Relaxed structures: F-43m AlAs(100) on Fm-3m BaO(100)

2 cells of AlAs(100) on 2 of BaO(100), with [001] along [001]; the film is strained by −2.7% and −2.7% in the plane and +2.6% along its normal. The learned potential PET-MAD placed the film on the substrate, for up to three pairs of terminations. DFT then relaxed up to 6 Å on each side of the interface, with the rest of the substrate held and the rest of the film rigid, and the same atoms of each slab alone.

The interface (14 Al, 14 As, 14 Ba and 14 O atoms), relaxed in r2SCAN+rVV10:
56
Lattice="3.9007 3.9007 0 -3.9007 3.9007 0 0 0 50.4" pbc="T T F"
Ba -0.001 3.9 6.659
Ba 3.9 3.9 6.659
O -1.955 5.843 6.798
O 1.946 5.843 6.798
O -0.007 3.905 9.331
O 3.893 3.905 9.331
Ba -1.947 1.954 9.389
Ba 1.953 1.954 9.389
Ba 0 0 12.169
O -1.95 1.95 12.169
O 1.95 1.95 12.169
Ba 0 3.901 12.169
O 0 0 14.928
Ba -1.95 1.95 14.928
Ba 1.95 1.95 14.928
O 0 3.901 14.928
Ba 0 0 17.686
O -1.95 1.95 17.686
O 1.95 1.95 17.686
Ba 0 3.901 17.686
Ba 1.939 1.951 20.421
Ba 1.923 5.851 20.441
O -0.035 0.073 20.483
O -0.033 3.834 20.483
O -1.594 5.853 22.85
Ba -0.035 3.92 23.297
Ba 3.865 3.886 23.298
O -1.948 1.954 23.61
Al 1.916 5.854 25.392
As 1.875 3.645 26.192
As -2.026 4.163 26.192
Al -0.074 3.91 27.687
Al 3.827 3.899 27.687
As -0.085 1.954 29.138
As -0.068 5.855 29.147
Al 1.872 1.954 30.587
Al 1.876 5.855 30.599
As -2.027 3.905 32.044
As 1.873 3.905 32.044
Al -0.077 3.905 33.498
Al 3.824 3.905 33.498
As -0.077 1.954 34.951
As -0.077 5.855 34.951
Al 1.873 1.954 36.405
Al 1.873 5.855 36.405
As -2.027 3.905 37.858
As 1.873 3.905 37.858
Al -0.077 3.905 39.311
Al 3.824 3.905 39.311
As -0.076 1.968 40.759
As -0.076 5.841 40.759
Al 1.875 1.956 42.244
Al 1.877 5.858 42.243
Al -0.072 3.911 43.657
As -2.354 3.906 43.754
As 2.209 3.906 43.757

The strained slab of F-43m AlAs(100) alone (14 Al and 14 As atoms), relaxed in r2SCAN+rVV10:
28
Lattice="3.9007 3.9007 0 -3.9007 3.9007 0 0 0 30.72" pbc="T T F"
As 1.869 3.581 6.546
As -2.032 4.231 6.546
Al 1.867 5.856 6.572
Al -0.082 3.906 8.076
Al 3.819 3.906 8.076
As -0.093 1.956 9.553
As -0.068 5.856 9.552
Al 1.869 1.956 10.994
Al 1.869 5.856 11.009
As -2.031 3.906 12.452
As 1.869 3.906 12.452
Al -0.081 3.906 13.905
Al 3.82 3.906 13.905
As -0.081 1.956 15.359
As -0.081 5.856 15.359
Al 1.869 1.956 16.812
Al 1.869 5.856 16.812
As -2.031 3.906 18.265
As 1.869 3.906 18.265
Al -0.081 3.906 19.719
Al 3.82 3.906 19.719
As -0.08 1.97 21.166
As -0.08 5.842 21.166
Al 1.871 1.957 22.652
Al 1.873 5.859 22.65
Al -0.076 3.912 24.064
As -2.358 3.908 24.161
As 2.205 3.907 24.164

The interface (14 Al, 14 As, 14 Ba and 14 O atoms), relaxed in r2SCAN+rVV10:
56
Lattice="3.9007 3.9007 0 -3.9007 3.9007 0 0 0 53.76" pbc="T T F"
Ba -0.001 3.9 7.416
Ba 3.9 3.9 7.416
O -1.955 5.843 7.554
O 1.946 5.843 7.554
Ba -1.947 1.954 10.146
Ba 1.953 1.954 10.146
O -0.007 3.905 10.088
O 3.893 3.905 10.088
Ba 0 0 12.926
O -1.95 1.95 12.926
O 1.95 1.95 12.926
Ba 0 3.901 12.926
O 0 0 15.684
Ba -1.95 1.95 15.684
Ba 1.95 1.95 15.684
O 0 3.901 15.684
Ba 0 0 18.443
O -1.95 1.95 18.443
O 1.95 1.95 18.443
Ba 0 3.901 18.443
Ba -1.948 5.848 21.19
Ba 1.949 5.85 21.199
O -0.009 0.013 21.261
O 0.012 3.898 21.262
O -1.881 5.848 23.68
O -1.943 2.013 24.002
Ba -0.003 3.899 24.007
Ba 0.002 7.79 24.007
As 1.955 5.666 25.909
Al -0.514 6.036 27.25
Al 0.512 2.135 27.251
As -0.008 0.185 28.643
As 0.012 4.088 28.642
Al -1.948 4.038 30.095
Al 1.952 4.132 30.111
As 1.953 2.131 31.527
As -1.948 2.139 31.587
Al 0.002 2.136 33.007
Al 0.002 6.037 33.007
As 0.003 0.186 34.46
As 0.003 4.086 34.46
Al -1.948 4.086 35.914
Al 1.953 4.086 35.914
As -1.948 2.136 37.367
As 1.953 2.136 37.367
Al 0.002 2.136 38.821
Al 0.002 6.037 38.821
As 0.003 0.186 40.274
As 0.003 4.086 40.274
Al -1.969 4.09 41.724
Al 1.973 4.091 41.722
As -1.947 2.139 43.183
As 1.951 2.14 43.185
Al 0 2.631 44.557
Al 0.005 5.555 44.553
As -0.023 4.094 46.368

The strained slab of F-43m AlAs(100) alone (14 Al and 14 As atoms), relaxed in r2SCAN+rVV10:
28
Lattice="3.9007 3.9007 0 -3.9007 3.9007 0 0 0 34.56" pbc="T T F"
As -1.944 2.104 6.826
Al -0.491 2.128 8.621
Al 0.503 6.027 8.62
As 0.01 0.178 10
As 0.005 4.078 10.002
Al -1.943 4.098 11.476
Al 1.958 4.055 11.471
As -1.943 2.125 12.912
As 1.958 2.127 12.934
Al 0.008 2.127 14.371
Al 0.008 6.027 14.371
As 0.008 0.176 15.824
As 0.008 4.077 15.824
Al -1.943 4.077 17.278
Al 1.958 4.077 17.278
As -1.943 2.127 18.731
As 1.958 2.127 18.731
Al 0.008 2.127 20.185
Al 0.008 6.027 20.185
As 0.008 0.176 21.638
As 0.008 4.077 21.638
Al -1.964 4.081 23.088
Al 1.978 4.082 23.086
As -1.942 2.13 24.547
As 1.957 2.13 24.549
Al 0.005 2.622 25.921
Al 0.01 5.546 25.918
As -0.018 4.084 27.732
